Relaxed structures from a DFT study of an interstitial O2 molecule in amorphous In2O3

They can include metastable forms and reference structures, such as a clean host or a free molecule. Learned potentials proposed many of the starting structures, and made any amorphous part.

A periodic cell (In72O110, charge -2), relaxed in HSE06:
182
Lattice="13.4625 0 0 0 13.4625 0 0 0 13.4625" pbc="T T T"
In 5.473 3.235 0.031
O 4.077 8.274 0.081
O 7.329 6.974 0.157
In 0.689 2.911 0.276
O 11.801 6.845 0.262
O 12.479 9.513 0.32
In 6.952 13.386 0.485
O 9.628 4.537 0.588
O 3.036 10.979 0.569
O 1.141 7.162 0.692
In 4.963 10.292 0.724
In 5.393 6.664 0.802
In 12.434 0.085 0.867
O 12.566 4.205 0.878
In 8.382 10.624 0.868
O 5.415 1.312 0.968
O 10.933 1.624 1.058
O 8.224 1.537 1.192
In 10.829 8.377 1.233
O 0.304 11.91 1.153
O 6.717 4.177 1.402
O 2.466 3.273 1.519
O 2.989 0.251 1.6
In 8.253 5.796 1.576
O 3.479 6.186 1.613
O 5.789 11.998 1.75
In 13.007 6.09 1.821
In 2.668 8.225 1.878
O 0.076 1.75 1.963
O 8.42 12.366 1.984
In 2.145 11.815 2.302
In 9.699 0.42 2.408
In 12.891 10.179 2.39
O 9.633 7.177 2.469
In 11.76 2.872 2.564
O 4.605 9.191 2.571
O 1.478 9.815 2.646
In 7.853 2.909 2.693
O 6.326 6.498 2.746
O 10.716 10.011 2.689
In 4.783 0.187 2.786
O 12.669 7.972 2.849
O 7.776 9.787 2.815
In 1.989 1.711 2.909
In 2.821 4.748 2.946
O 11.528 13.012 2.913
O 0.965 5.631 3.213
O 9.775 2.2 3.546
O 8.399 4.84 3.546
O 11.892 4.778 3.516
In 6.337 8.395 3.538
In 7.157 11.686 3.682
O 1.335 13.313 3.666
O 3.652 11.772 3.787
O 6.488 0.203 3.897
O 6.333 2.973 4.031
In 9.532 8.627 4.043
O 2.608 7.904 4.076
O 3.638 1.263 4.315
O 1.912 3.34 4.389
In 6.365 5.032 4.386
In 10.144 5.415 4.433
In 0.547 7.699 4.376
O 12.884 11.179 4.394
In 12.986 0.05 4.546
O 12.469 2.16 4.519
O 4.231 4.999 4.452
In 10.76 11.526 4.457
In 3.831 9.753 4.588
O 8.868 12.375 4.741
In 0.133 4.381 4.845
O 7.792 7.963 4.982
O 5.903 10.601 5.142
O 10.642 7.162 5.263
O 5.053 8.036 5.285
In 2.8 12.968 5.26
In 6.598 1.556 5.487
In 3.469 6.585 5.6
O 10.219 9.884 5.574
In 10.691 1.944 5.72
O 1.004 6.192 5.734
O 11.35 13.258 5.823
In 3.304 2.938 5.929
O 10.3 4.051 6.067
O 13.185 8.713 6.09
O 2.453 10.309 6.095
O 8.611 1.698 6.32
In 0.358 10.737 6.284
O 0.959 12.8 6.303
O 6.907 4.587 6.401
In 6.766 8.919 6.499
O 5.099 2.293 6.804
O 13.098 4.048 6.771
In 11.117 8.481 6.798
In 8.58 12.872 6.76
O 6.565 13.374 6.825
O 3.888 12.869 7.021
O 1.972 1.871 7.117
O 3.748 4.859 7.12
In 5.61 11.538 7.181
In 8.597 3.845 7.35
O 2.823 7.509 7.291
O 7.64 10.744 7.409
In 0.628 7.233 7.537
O 11.592 1.76 7.744
In 11.524 4.975 7.706
O 4.982 9.677 7.808
In 5.499 4.09 7.976
In 2.935 9.51 8.046
In 0.258 2.578 8.133
O 12.057 6.972 8.115
O 12.775 11.209 8.072
O 9.934 12.283 8.099
In 11.815 13.112 8.051
In 2.063 13.356 8.117
O 9.598 5.533 8.204
O 6.96 7.792 8.183
In 5.334 0.64 8.476
O 10.123 8.826 8.585
O 1.053 8.915 8.689
O 1.177 5.762 8.897
In 3.156 6.146 8.902
O 0.243 0.471 8.998
In 9.062 10.595 9.046
O 8.981 2.854 9.118
O 2.231 11.364 9.148
O 6.964 4.866 9.257
In 8.186 6.593 9.267
O 5.408 12.12 9.316
O 7.462 0.411 9.412
O 12.311 3.872 9.358
O 5.556 2.455 9.463
O 3.445 0.662 9.564
In 5.793 8.818 9.621
O 3.883 7.941 9.725
In 0.259 10.391 9.818
In 10.837 2.468 9.855
O 1.422 3.007 9.901
O 4.166 4.676 9.938
In 11.189 7.606 10.004
O 7.962 12.712 10.088
In 3.418 2.655 10.329
O 11.304 0.51 10.365
In 7.473 2.308 10.422
O 7.522 9.783 10.442
In 0.437 4.811 10.53
In 3.708 12.069 10.509
O 10.148 11.104 10.768
O 9.375 7.146 10.922
O 6.54 7.199 10.896
In 13.318 0.303 11.003
O 12.342 9.028 10.979
In 5.875 5.241 11.064
O 4.625 10.194 11.127
O 12.424 6.198 11.243
In 6.599 11.488 11.281
O 13.226 11.713 11.389
In 9.684 13.003 11.503
O 1.956 6.899 11.563
In 3.256 8.595 11.601
O 8.724 1.371 11.833
O 10.83 3.366 11.777
O 1.439 9.579 11.772
O 6.819 3.584 11.928
O 2.369 12.888 11.913
In 7.952 8.315 12.104
O 3.893 2.359 12.32
In 11.419 10.568 12.278
O 5.347 12.825 12.311
O 1.27 4.333 12.409
In 0.082 7.881 12.4
O 0.084 1.148 12.799
In 11.272 5.098 12.759
In 1.322 11.326 12.846
O 8.079 12.127 12.753
O 4.665 5.233 12.861
In 3.764 0.458 13.131
In 9.512 2.606 13.247
In 2.561 5.741 13.156
O 6.737 9.835 13.238
O 11.035 12.47 13.153
O 9.591 9.309 13.255
